Relaxed point defects in Sr3GeO (Pnma)

Each is one defect in a periodic cell, named by the atoms that it adds and removes. Nearby atoms may have rearranged, and its site needn't be the most stable one. Unless it was free, the lattice is the bulk crystal's, which may come from another functional.

Sr in place of one O atom (Ge12O11Sr37, charge +1, atomic moments summing to 1.2 μB), relaxed in r2SCAN+rVV10:
60
Lattice="7.1094 0 -7.1092 0 10.0599 -7.1092 7.1094 10.0599 7.1092" pbc="T T T"
Sr 5.604 9.533 -11.739
Ge 7.427 7.398 -10.555
Ge 6.844 12.561 -10.379
Sr 8.609 10.332 -9.093
Sr 4.944 10.364 -8.454
Sr 7.013 7.56 -7.51
Ge 10.431 12.568 -7.269
Ge 3.798 7.399 -7.082
O 7.068 10.068 -7.069
Ge 11.163 17.743 -7.089
O 7.097 5.127 -7.015
Sr 7.252 12.575 -6.715
Sr 7.073 2.854 -6.311
Sr 9.176 15.544 -5.665
Sr 9.124 9.725 -5.597
Sr 1.975 5.285 -5.513
Sr 9.137 5.482 -5.527
Sr 2.313 9.404 -5.379
Sr 5.61 15.365 -5.065
Sr 12.704 15.501 -5.145
Sr 5.492 5.536 -5.035
Sr 5.658 9.78 -4.988
Sr 10.708 12.663 -4.214
Sr 3.772 2.537 -4.053
Sr 3.522 12.544 -3.992
O 10.607 10.134 -3.652
O 3.556 0.001 -3.558
Ge 6.868 12.553 -3.571
O 10.651 15.126 -3.648
O 3.567 4.994 -3.462
Ge 7.351 7.57 -3.543
O 3.611 9.985 -3.458
Sr 10.705 7.573 -3.127
Sr 10.45 17.584 -3.062
Sr 3.509 7.457 -2.895
Sr 8.56 10.349 -2.123
Sr 8.724 14.585 -2.078
Sr 1.515 4.621 -1.964
Sr 8.605 4.76 -2.044
Sr 11.907 10.717 -1.731
Sr 5.085 14.642 -1.589
Sr 12.245 14.835 -1.598
Sr 5.096 10.396 -1.517
Sr 5.044 4.578 -1.445
Sr 7.145 17.266 -0.8
Sr 6.965 7.543 -0.397
O 7.121 14.994 -0.095
Sr 0.004 0.002 -0.005
Ge 3.055 2.376 -0.024
O 7.109 5.03 0.002
O 7.151 10.05 -0.042
Ge 10.421 12.722 -0.032
Ge 3.789 7.554 0.155
Sr 7.209 12.558 0.393
Sr 9.276 9.759 1.34
Sr 5.609 9.787 1.982
Ge 7.377 7.563 3.268
Ge 6.791 12.723 3.442
O 3.553 5.028 3.553
Sr 8.618 10.588 4.622

Sr in place of one O atom (Ge12O11Sr37, charge -1, atomic moments summing to 0.5 μB), relaxed in r2SCAN+rVV10:
60
Lattice="7.1094 0 -7.1092 0 10.0599 -7.1092 7.1094 10.0599 7.1092" pbc="T T T"
Sr 5.67 9.487 -11.741
Ge 7.431 7.364 -10.444
Ge 6.804 12.591 -10.295
Sr 8.571 10.304 -9.125
Sr 4.904 10.362 -8.455
Sr 7.024 7.538 -7.428
Ge 10.422 12.557 -7.287
O 7.067 10.061 -7.055
O 7.11 15.088 -7.108
Ge 11.164 17.747 -7.11
O 7.114 5.082 -6.974
Ge 3.87 7.336 -7.04
Sr 7.24 12.564 -6.736
Sr 7.075 2.785 -6.218
Sr 9.208 15.548 -5.683
Sr 9.138 9.758 -5.59
Sr 1.953 5.289 -5.532
Sr 9.152 5.465 -5.526
Sr 2.288 9.345 -5.471
Sr 12.731 15.573 -5.175
Sr 5.615 15.35 -5.071
Sr 5.504 5.495 -4.996
Sr 5.632 9.764 -4.994
Sr 10.762 12.676 -4.21
Sr 3.764 2.506 -4.083
Sr 3.488 12.507 -3.986
O 10.67 15.141 -3.665
O 3.556 0.001 -3.557
O 10.635 10.157 -3.637
Ge 6.846 12.543 -3.571
Ge 7.373 7.584 -3.542
O 3.584 9.957 -3.473
O 3.552 4.978 -3.447
Sr 10.739 7.602 -3.129
Sr 10.455 17.615 -3.032
Sr 3.453 7.439 -2.897
Sr 8.586 10.367 -2.119
Sr 8.715 14.625 -2.118
Sr 8.601 4.778 -2.038
Sr 1.489 4.556 -1.938
Sr 11.932 10.778 -1.64
Sr 5.068 14.663 -1.59
Sr 12.266 14.831 -1.577
Sr 5.082 10.366 -1.523
Sr 5.012 4.577 -1.426
Sr 7.143 17.334 -0.896
Sr 6.976 7.55 -0.376
O 7.152 10.056 -0.058
Ge 10.349 12.786 -0.072
O 7.106 15.037 -0.138
Sr 0.002 -0.001 -0.002
Ge 3.055 2.377 -0.004
Ge 3.798 7.568 0.172
Sr 7.198 12.58 0.313
Sr 9.315 9.762 1.343
Sr 5.649 9.816 2.013
Ge 7.415 7.533 3.183
Ge 6.787 12.759 3.331
O 3.553 5.025 3.551
Sr 8.55 10.633 4.627

Sr in place of one Ge atom (Ge11O12Sr37, charge +2, atomic moments summing to 0.5 μB), relaxed in r2SCAN+rVV10:
60
Lattice="7.1094 0 -7.1092 0 10.0599 -7.1092 7.1094 10.0599 7.1092" pbc="T T T"
Ge 7.135 7.537 -10.688
O 10.668 15.123 -10.596
Sr 5.42 10.094 -8.981
Sr 8.884 10.337 -8.912
Sr 8.913 14.795 -8.865
Sr 7.084 7.539 -7.447
O 7.086 5.027 -7.112
Ge 3.59 7.596 -7.1
O 7.151 10.023 -7.114
Ge 10.659 12.538 -7.135
Ge 10.712 17.575 -7.052
Sr 6.923 2.507 -6.689
Sr 7.286 12.567 -6.745
Sr 1.875 5.34 -5.5
Sr 1.757 9.706 -5.354
Sr 8.968 9.701 -5.387
Sr 8.959 15.392 -5.389
Sr 5.331 5.372 -5.349
Sr 8.86 5.406 -5.263
Sr 12.52 15.37 -5.258
Sr 12.447 19.757 -5.32
Sr 5.43 9.777 -5.245
Sr 3.561 2.52 -4.03
Sr 10.69 12.56 -3.987
Sr 3.564 12.581 -3.898
O 3.542 5.053 -3.576
Ge 7.116 7.555 -3.553
O 10.663 10.048 -3.563
O 10.656 15.062 -3.566
Ge 7.187 17.632 -3.588
O 10.657 20.089 -3.564
O 3.548 10.051 -3.534
Ge 7.05 12.564 -3.547
Ge 6.958 2.52 -3.407
Sr 3.543 7.586 -3.184
Sr 10.606 17.55 -3.177
Sr 10.663 7.539 -3.094
Sr 1.5 5.037 -2.058
Sr 5.5 5.062 -1.927
Sr 8.792 10.388 -1.891
Sr 8.771 14.746 -1.888
Sr 5.293 10.336 -1.711
Sr 12.326 10.367 -1.712
Sr 5.275 14.744 -1.691
Sr 12.306 14.783 -1.706
Sr 7.174 7.58 -0.358
Sr 7.028 17.568 -0.415
Sr 3.528 2.695 -0.295
Ge 10.592 12.582 -0.059
O 7.147 5.06 0
Ge 3.582 7.459 0.015
O 14.171 10.033 -0.014
O 7.12 10.063 0.005
O 7.104 15.07 -0.004
Sr 7.124 12.558 0.443
Sr 8.988 9.784 1.657
Sr 5.4 9.725 1.847
Sr 5.448 5.384 1.895
Ge 7.122 12.584 3.643
Sr 8.675 10.104 5.123

Sr in place of one Ge atom (Ge11O12Sr37, charge +4), relaxed in r2SCAN+rVV10:
60
Lattice="7.1094 0 -7.1092 0 10.0599 -7.1092 7.1094 10.0599 7.1092" pbc="T T T"
Ge 7.175 7.573 -10.67
O 10.658 15.094 -10.632
Sr 5.411 9.977 -9.012
Sr 8.795 10.317 -8.985
Sr 8.795 14.831 -8.975
Sr 7.158 7.539 -7.435
Ge 10.643 12.523 -7.166
O 7.077 5.038 -7.111
Ge 3.606 7.733 -7.085
O 7.134 10.042 -7.119
O 7.129 15.082 -7.118
Ge 10.736 17.58 -7.076
Sr 6.805 2.523 -6.776
Sr 7.374 12.559 -6.784
Sr 1.924 5.31 -5.564
Sr 9.055 9.753 -5.464
Sr 9.05 15.322 -5.475
Sr 5.377 5.415 -5.299
Sr 8.872 5.356 -5.303
Sr 1.73 9.754 -5.335
Sr 12.472 19.731 -5.304
Sr 5.514 9.74 -5.158
Sr 12.601 15.44 -5.184
Sr 3.605 2.536 -4.044
Sr 10.802 12.572 -3.955
O 3.537 5.061 -3.601
O 10.659 10.051 -3.572
Ge 6.934 12.55 -3.645
O 10.657 15.079 -3.573
Ge 7.212 17.594 -3.588
Ge 6.974 2.518 -3.516
Ge 7.158 7.524 -3.523
O 3.542 10.056 -3.527
Sr 3.706 12.564 -3.489
Sr 3.453 7.575 -3.228
Sr 10.491 17.564 -3.22
Sr 10.596 7.545 -3.144
Sr 1.507 4.963 -2.055
Sr 8.71 10.406 -1.979
Sr 8.682 14.719 -1.986
Sr 5.415 5.105 -1.874
Sr 12.243 10.296 -1.657
Sr 12.254 14.898 -1.671
Sr 5.228 10.145 -1.593
Sr 5.192 14.929 -1.578
Sr 7.11 17.602 -0.413
Sr 7.25 7.558 -0.295
Sr 3.623 2.51 -0.074
Ge 10.529 12.615 -0.117
Ge 3.604 7.397 0.025
O 7.116 10.056 0.007
O 14.176 10.068 -0.019
O 7.109 15.099 -0.012
Sr 7.058 12.573 0.409
Sr 9.047 9.865 1.57
Sr 5.486 9.705 1.938
Sr 5.508 5.368 1.952
O 10.65 10.051 3.528
Ge 7.096 12.599 3.636
Sr 8.615 10.15 5.046

Sr in place of one Ge atom (Ge11O12Sr37, charge -2), loosely relaxed in r2SCAN+rVV10:
60
Lattice="7.1094 0 -7.1092 0 10.0599 -7.1092 7.1094 10.0599 7.1092" pbc="T T T"
Ge 7.183 7.519 -10.693
Ge 7.034 12.559 -10.596
O 10.685 15.14 -10.604
Sr 8.797 10.324 -8.962
Sr 8.792 14.838 -9.005
Sr 5.288 10.228 -8.849
Sr 7.101 7.547 -7.506
Ge 10.615 12.606 -7.172
O 7.119 5.021 -7.126
Ge 3.632 7.484 -7.093
O 7.15 10.026 -7.09
O 7.199 15.149 -7.113
Ge 10.769 17.598 -7.081
Sr 6.89 2.497 -6.731
Sr 7.258 12.58 -6.731
Sr 1.96 5.294 -5.533
Sr 9.057 15.384 -5.483
Sr 8.964 5.412 -5.395
Sr 9.027 9.762 -5.45
Sr 1.794 9.672 -5.336
Sr 5.46 5.361 -5.233
Sr 5.479 9.748 -5.17
Sr 12.613 15.361 -5.194
Sr 12.531 19.764 -5.227
Sr 3.623 2.528 -3.99
Sr 10.741 12.58 -3.954
Sr 3.606 12.572 -3.749
O 3.556 5.07 -3.61
Ge 7.186 7.533 -3.551
O 10.662 10.061 -3.555
O 10.671 15.091 -3.567
Ge 7.216 17.626 -3.607
O 10.658 20.058 -3.609
O 3.554 10.015 -3.496
Ge 7.036 12.579 -3.503
Sr 3.517 7.542 -3.152
Sr 10.657 7.552 -3.152
Sr 10.585 17.584 -3.178
Sr 1.557 4.826 -2.04
Sr 8.734 10.377 -1.949
Sr 8.747 14.779 -1.939
Sr 5.318 4.884 -1.742
Sr 5.203 10.301 -1.599
Sr 12.271 10.318 -1.641
Sr 5.226 14.84 -1.633
Sr 12.279 14.844 -1.648
Sr 7.126 7.573 -0.363
Sr 7.107 17.6 -0.413
Ge 10.577 12.557 -0.067
Sr 3.442 2.488 0
Ge 3.648 7.645 0.028
O 14.185 10.035 -0.007
O 7.129 10.07 0.005
O 7.127 15.098 -0.014
Sr 7.117 12.578 0.375
Sr 9.054 9.815 1.588
Sr 5.497 5.335 1.908
Sr 5.481 9.789 1.925
Ge 6.939 12.565 3.541
Sr 8.671 10.243 5.075

Sr in place of one Ge atom (Ge11O12Sr37, charge +3, atomic moments summing to 0.2 μB), loosely relaxed in r2SCAN+rVV10:
60
Lattice="7.1094 0 -7.1092 0 10.0599 -7.1092 7.1094 10.0599 7.1092" pbc="T T T"
Ge 7.126 7.546 -10.68
Ge 7.051 12.572 -10.573
O 10.67 15.1 -10.647
Sr 5.469 10.086 -9.053
Sr 8.893 10.265 -8.875
Sr 8.887 14.875 -8.892
Sr 7.071 7.538 -7.448
Ge 10.666 12.544 -7.174
O 7.078 5.032 -7.12
Ge 3.58 7.717 -7.071
O 7.131 10.039 -7.11
Ge 10.702 17.572 -7.091
Sr 7.328 12.573 -6.795
Sr 6.858 2.511 -6.728
Sr 1.878 5.358 -5.506
Sr 5.32 5.378 -5.36
Sr 8.968 9.707 -5.382
Sr 8.977 15.396 -5.406
Sr 12.413 19.749 -5.357
Sr 8.837 5.377 -5.282
Sr 1.689 9.742 -5.276
Sr 12.528 15.4 -5.259
Sr 5.461 9.776 -5.209
Sr 3.552 2.527 -4.024
Sr 10.705 12.567 -4
O 3.544 5.06 -3.594
Ge 7.112 7.53 -3.55
O 10.661 10.054 -3.572
Sr 3.557 12.572 -3.612
Ge 7.019 12.552 -3.588
O 10.659 15.072 -3.569
Ge 7.182 17.608 -3.592
O 10.656 20.098 -3.57
O 3.555 10.057 -3.518
Sr 3.555 7.58 -3.198
Sr 10.596 17.558 -3.166
Sr 10.669 7.543 -3.141
Sr 1.535 5.013 -2.036
Sr 5.471 5 -1.921
Sr 8.793 10.39 -1.895
Sr 8.759 14.735 -1.911
Sr 5.31 10.292 -1.682
Sr 12.311 10.353 -1.72
Sr 5.28 14.827 -1.678
Sr 12.323 14.794 -1.737
Sr 7.165 7.573 -0.356
Sr 7.065 17.591 -0.414
Sr 3.525 2.53 -0.122
Ge 10.594 12.599 -0.07
O 7.145 5.056 -0.01
Ge 3.577 7.436 0.03
O 7.123 10.064 0.006
O 14.171 10.054 -0.016
O 7.114 15.093 -0.01
Sr 7.114 12.573 0.435
Sr 8.988 9.786 1.639
Sr 5.47 5.359 1.89
Sr 5.417 9.728 1.861
Ge 7.123 12.584 3.632
Sr 8.651 10.098 5.094

Sr in place of one Ge atom (Ge11O12Sr37, charge +1, atomic moments summing to 0.8 μB), relaxed in r2SCAN+rVV10:
60
Lattice="7.1094 0 -7.1092 0 10.0599 -7.1092 7.1094 10.0599 7.1092" pbc="T T T"
Ge 7.127 7.537 -10.693
Ge 6.972 12.554 -10.519
Sr 5.48 10.052 -9.016
Sr 8.913 10.393 -8.879
Sr 8.827 14.795 -8.944
Sr 7.206 7.528 -7.492
Sr 3.552 12.434 -7.266
O 7.096 5.03 -7.119
Ge 3.586 7.657 -7.091
O 7.174 10.014 -7.103
Ge 10.659 12.587 -7.147
Ge 10.706 17.594 -7.066
Sr 6.899 2.518 -6.667
Sr 7.269 12.566 -6.698
Sr 1.89 5.366 -5.52
Sr 8.935 5.354 -5.354
Sr 8.979 9.729 -5.375
Sr 8.982 15.4 -5.429
Sr 5.379 5.435 -5.318
Sr 1.725 9.724 -5.303
Sr 12.529 15.377 -5.252
Sr 12.429 19.758 -5.325
Sr 5.455 9.717 -5.213
Sr 3.581 2.544 -4.029
Sr 10.698 12.579 -3.977
Sr 3.628 12.576 -3.844
O 3.539 5.124 -3.666
Ge 7.156 7.522 -3.558
O 10.661 10.055 -3.55
O 10.653 15.087 -3.566
O 10.644 20.092 -3.568
O 10.668 5.063 -3.513
O 3.554 10.048 -3.503
Ge 7.04 12.561 -3.519
Sr 3.499 7.58 -3.15
Sr 10.578 17.566 -3.162
Sr 10.647 7.541 -3.106
Sr 1.57 4.855 -2.034
Sr 8.785 10.395 -1.89
Sr 8.753 14.759 -1.91
Sr 5.355 4.935 -1.845
Sr 5.279 10.33 -1.682
Sr 12.305 10.376 -1.7
Sr 5.244 14.79 -1.684
Sr 12.323 14.833 -1.701
Sr 7.141 7.567 -0.393
Sr 7.04 17.59 -0.427
Ge 10.591 12.598 -0.086
O 7.145 5.062 0.002
Ge 3.598 7.554 0.03
O 14.154 10.04 -0.011
O 7.119 10.068 0.002
O 7.098 15.097 -0.019
Sr 7.114 12.579 0.419
Sr 8.979 9.798 1.638
Sr 5.447 5.379 1.873
Sr 5.412 9.749 1.865
Ge 7.188 7.571 3.513
Ge 7.044 12.573 3.596
Sr 8.624 10.146 5.074

Sr in place of one Ge atom (Ge11O12Sr37, charge -1, atomic moments summing to 0.3 μB), relaxed in r2SCAN+rVV10:
60
Lattice="7.1094 0 -7.1092 0 10.0599 -7.1092 7.1094 10.0599 7.1092" pbc="T T T"
Ge 7.201 7.513 -10.709
Ge 7.086 12.567 -10.623
O 10.679 15.15 -10.59
Sr 8.771 10.345 -9.005
Sr 8.841 14.787 -8.949
Sr 5.263 10.257 -8.818
Sr 7.093 7.551 -7.529
Ge 10.624 12.559 -7.168
O 7.084 5.051 -7.128
Ge 3.632 7.491 -7.105
O 7.154 10.025 -7.096
O 7.18 15.134 -7.104
Ge 10.763 17.589 -7.066
Sr 6.919 2.51 -6.718
Sr 7.256 12.573 -6.701
Sr 1.928 5.3 -5.523
Sr 9.035 9.736 -5.463
Sr 1.858 9.698 -5.422
Sr 9.032 15.403 -5.449
Sr 5.414 5.399 -5.283
Sr 8.914 5.415 -5.334
Sr 5.478 9.746 -5.159
Sr 12.59 15.363 -5.201
Sr 12.565 19.764 -5.207
Sr 3.627 2.529 -3.994
Sr 10.72 12.574 -3.962
Sr 3.602 12.573 -3.798
O 3.56 5.069 -3.617
O 10.659 10.053 -3.555
O 10.665 15.09 -3.565
Ge 7.232 17.621 -3.595
O 10.667 20.085 -3.603
Ge 7.173 7.53 -3.546
O 3.555 10.006 -3.487
Ge 7.028 12.572 -3.511
Sr 10.602 17.595 -3.167
Sr 3.499 7.542 -3.134
Sr 10.643 7.551 -3.112
Sr 1.539 4.831 -2.04
Sr 8.733 10.384 -1.943
Sr 8.747 14.782 -1.928
Sr 5.413 4.886 -1.845
Sr 12.272 14.832 -1.653
Sr 5.2 10.297 -1.615
Sr 12.269 10.337 -1.633
Sr 5.231 14.808 -1.645
Sr 7.137 7.565 -0.373
Sr 7.079 17.595 -0.42
Ge 10.573 12.566 -0.072
Sr 3.488 2.583 0.009
Ge 3.651 7.52 0.046
O 14.17 10.027 -0.015
O 7.123 10.06 0.004
O 7.113 15.09 -0.014
Sr 7.118 12.571 0.382
Sr 9.054 9.802 1.595
Sr 5.482 5.366 1.922
Sr 5.49 9.771 1.943
Ge 6.969 12.575 3.552
Sr 8.66 10.255 5.083
